Relaxed point defects in Al2SnO4 (Ama2)

Each is one defect in a periodic cell, named by the atoms that it adds and removes. Nearby atoms may have rearranged, and its site needn't be the most stable one. Unless it was free, the lattice is the bulk crystal's, which may come from another functional.

Sn in place of one Al atom (Al15O32Sn9, charge -1), loosely relaxed in r2SCAN:
56
Lattice="8.3105 0 -5.0355 -8.3105 0 -5.0355 0 9.4036 -5.0355" pbc="T T T"
O 0.208 8.921 -13.924
Sn -1.93 8.926 -12.641
Al 0.462 6.28 -12.521
O -0.017 4.713 -11.987
O 2.089 6.421 -11.834
O -3.557 7.53 -11.769
O -0.567 7.462 -11.71
Sn -0.144 1.309 -10.26
Sn -2.06 4.365 -10.3
Sn 2.062 5.181 -10.086
Al -3.696 7.806 -10.039
Al -0.46 7.816 -9.991
Al 4.599 7.825 -10.03
O 1.937 1.557 -9.511
O -3.59 2.867 -9.365
O -0.525 3.186 -9.31
O -4.723 6.592 -9.255
O 3.568 6.623 -9.259
O 6.214 7.636 -9.307
O -2.079 7.662 -9.276
O 0.561 6.612 -9.196
Sn 1.95 0.363 -7.765
Al -3.692 3.098 -7.625
Al 4.614 3.115 -7.636
Al -0.415 3.215 -7.56
Sn -2.144 8.988 -7.583
Al -4.594 6.305 -7.522
Al 3.734 6.345 -7.524
Al 0.484 6.377 -7.448
O 4.162 4.716 -7.161
O -4.144 4.692 -7.094
O 6.277 3.033 -6.983
O 0.061 4.769 -6.956
O 0.51 1.879 -6.869
O 3.666 1.89 -6.863
O -2.063 3.03 -6.906
O -4.672 1.854 -6.84
O 2.122 6.465 -6.771
O -3.581 7.52 -6.731
O -0.498 7.595 -6.633
Sn -2.17 4.271 -5.206
Al -4.693 1.58 -5.082
Al 0.438 1.64 -5.116
Al 3.745 1.627 -5.145
Sn 2.122 5.095 -5.138
Al -0.427 7.631 -4.87
O -4.12 0.019 -4.58
O 4.2 0.046 -4.608
O -0.059 0.056 -4.622
O 2.097 1.728 -4.48
O -3.684 2.857 -4.35
O -0.53 2.954 -4.397
O 0.497 6.278 -4.217
Sn 2.124 0.541 -2.723
Al -0.399 3.19 -2.653
O 0.715 1.991 -2.063

Sn in place of one Al atom (Al15O32Sn9, charge -2, atomic moments summing to 0.5 μB), loosely relaxed in r2SCAN:
56
Lattice="8.3105 0 -5.0355 -8.3105 0 -5.0355 0 9.4036 -5.0355" pbc="T T T"
O 0.221 8.843 -13.848
Sn -1.849 9.045 -12.728
Al 0.45 6.337 -12.532
O -0.1 4.798 -11.974
O 2.087 6.411 -11.857
O -3.584 7.554 -11.774
O -0.552 7.51 -11.696
Sn -0.031 1.194 -10.36
Sn -2.013 4.345 -10.268
Sn 2.042 5.17 -10.108
Al -3.691 7.823 -10.052
Al -0.466 7.839 -9.987
Al 4.618 7.817 -10.034
O 1.965 1.593 -9.392
O -3.611 2.867 -9.353
O -0.499 3.172 -9.362
O -4.713 6.591 -9.263
O 3.571 6.619 -9.275
O 6.239 7.637 -9.316
O -2.083 7.68 -9.278
O 0.542 6.601 -9.206
Sn 1.99 0.35 -7.697
Al -3.722 3.072 -7.617
Al 4.603 3.141 -7.625
Al -0.42 3.158 -7.611
Al -4.591 6.295 -7.534
Al 0.472 6.318 -7.467
Al 3.722 6.378 -7.533
Sn -2.103 8.949 -7.541
O 4.126 4.739 -7.172
O -4.164 4.675 -7.097
O 6.265 3.055 -6.985
O 0.093 4.698 -6.989
O 0.465 1.827 -6.856
O -2.073 3.025 -6.932
O -4.681 1.845 -6.793
O 3.653 1.926 -6.846
O 2.101 6.466 -6.784
O -3.566 7.479 -6.73
O -0.561 7.477 -6.649
Sn -2.166 4.263 -5.23
Sn 2.158 5.08 -5.163
Al 3.727 1.623 -5.127
Al 0.441 1.651 -5.094
Al -4.702 1.582 -5.046
Al -0.407 7.606 -4.893
O 4.248 0.045 -4.677
O -4.15 0.015 -4.551
O -0.051 0.069 -4.56
O 2.087 1.757 -4.48
O -0.551 2.975 -4.402
O -3.672 2.863 -4.339
O 0.501 6.244 -4.233
Al -0.42 3.264 -2.658
Sn 2.016 0.514 -2.633
O 0.772 2.174 -2.087
